Relaxed structures from a DFT study of Mo substituting for Si at the asymmetric 60° grain boundary (-9 3 4)/(-5 -1 20) in C11b MoSi2

They can include metastable forms and reference structures, such as a clean host or a free molecule. Learned potentials proposed many of the starting structures, and made any amorphous part.

The guest in the perfect crystal (Mo49Si95), relaxed in r2SCAN:
144
Lattice="12.8071 0 0 -4.8027 12.6725 0 -6.4036 -4.8537 11.8517" pbc="T T T"
Mo -0.001 0.003 0
Mo 3.201 0.004 0.003
Mo 6.406 0.002 0.006
Mo 9.607 0.003 0.003
Mo 4.808 4.221 0.009
Mo 8.003 4.224 0.008
Mo 6.403 8.45 0.005
Mo -3.204 8.452 0.002
Mo -0.002 8.456 0.018
Mo 3.207 8.451 0.009
Si 0.001 2.431 0.991
Si 3.202 2.426 0.997
Si 6.406 2.428 1.002
Si 9.607 2.427 0.994
Si 1.604 6.649 1.002
Si -1.607 6.653 0.997
Si 4.807 6.65 1.001
Si 8.004 6.652 0.997
Si -3.204 10.878 0.996
Si -0.002 10.878 0.998
Si 3.207 10.877 0.998
Si 6.406 10.875 0.995
Si 1.598 0.588 1.967
Si 4.801 0.585 1.971
Si 8.006 0.585 1.969
Si 11.213 0.586 1.963
Si -0.001 4.814 1.967
Si 3.202 4.81 1.972
Si 6.405 4.811 1.977
Si 9.606 4.812 1.97
Si -1.604 9.038 1.975
Si 1.601 9.036 1.976
Si 4.81 9.036 1.979
Si 8.004 9.037 1.974
Mo 0.001 -1.21 2.964
Mo 3.201 -1.211 2.966
Mo 9.609 -1.213 2.963
Mo -1.597 3.015 2.956
Mo 1.598 3.016 2.96
Mo 4.801 3.008 2.973
Mo 8.008 3.01 2.975
Mo -3.201 7.238 2.964
Mo 0 7.236 2.963
Mo 3.202 7.237 2.965
Mo 6.405 7.234 2.965
Mo 1.6 11.457 2.965
Si -3.173 1.211 3.923
Si 3.186 1.215 3.944
Si 6.402 1.205 3.933
Si 0.001 1.215 3.953
Si -4.799 5.442 3.952
Si -1.598 5.442 3.952
Si 1.599 5.439 3.956
Si 4.798 5.44 3.956
Si -6.4 9.662 3.957
Si -3.203 9.664 3.957
Si -0.001 9.66 3.956
Si 3.202 9.657 3.955
Si -1.595 -0.631 4.931
Si 1.597 -0.627 4.933
Si 4.798 -0.633 4.925
Si 8.011 -0.642 4.922
Si -3.186 3.603 4.917
Si 0 3.599 4.93
Si 3.194 3.599 4.93
Si 6.391 3.61 4.947
Si -4.802 7.829 4.932
Si -1.597 7.828 4.928
Si 1.599 7.821 4.931
Si 4.802 7.824 4.932
Mo 0.001 -2.423 5.927
Mo 3.203 -2.425 5.926
Mo 6.405 -2.422 5.928
Mo -1.613 1.801 5.925
Mo 1.598 1.8 5.924
Mo 4.802 1.795 5.932
Mo 8.017 1.783 5.898
Mo -6.404 6.039 5.92
Mo -3.197 6.03 5.924
Mo -0.002 6.025 5.924
Mo 3.2 6.024 5.927
Mo -8.002 10.242 5.924
Si -3.173 -0.024 6.911
Si 0 0.004 6.922
Si 3.186 -0.007 6.917
Si 6.394 -0.043 6.902
Si -1.596 4.229 6.916
Si 1.594 4.226 6.918
Si 4.775 4.24 6.916
Si -4.758 4.291 6.873
Si -0.001 8.446 6.917
Si 3.201 8.444 6.919
Si -6.401 8.451 6.921
Si -3.199 8.454 6.921
Si 4.797 -1.851 7.897
Si 8.011 -1.86 7.895
Si -1.596 -1.844 7.896
Si 1.598 -1.84 7.898
Mo -6.264 2.386 7.905
Si -3.214 2.4 7.903
Si -0.003 2.387 7.898
Si 3.205 2.398 7.902
Si -4.798 6.626 7.901
Si -1.597 6.613 7.899
Si 1.595 6.61 7.896
Si 4.798 6.617 7.896
Mo -3.2 -3.641 8.892
Mo 0.002 -3.635 8.893
Mo 3.202 -3.638 8.89
Mo -4.788 0.551 8.901
Mo -1.613 0.585 8.893
Mo 1.599 0.585 8.893
Mo 4.801 0.585 8.883
Mo -6.397 4.797 8.886
Mo -3.191 4.821 8.895
Mo -0.004 4.806 8.889
Mo 3.183 4.82 8.894
Mo 1.597 9.031 8.887
Si -6.406 -1.238 9.895
Si -3.173 -1.24 9.908
Si 0.002 -1.214 9.888
Si 3.186 -1.222 9.894
Si -1.596 3.011 9.89
Si 1.594 3.011 9.886
Si 4.772 3.021 9.899
Si -9.607 7.236 9.885
Si -6.403 7.245 9.89
Si -3.199 7.24 9.887
Si -0.001 7.235 9.884
Si -4.755 3.025 9.967
Si -4.805 -3.058 10.861
Si -1.594 -3.059 10.868
Si 1.601 -3.055 10.865
Si 4.801 -3.057 10.86
Si -6.417 1.189 10.859
Si -3.185 1.162 10.877
Si 0.001 1.169 10.864
Si 3.194 1.169 10.864
Si -8.01 5.402 10.869
Si -4.798 5.41 10.872
Si -1.595 5.4 10.863
Si 1.595 5.398 10.862
Mo -4.801 -0.623 11.844
Mo 4.8 -0.625 11.844
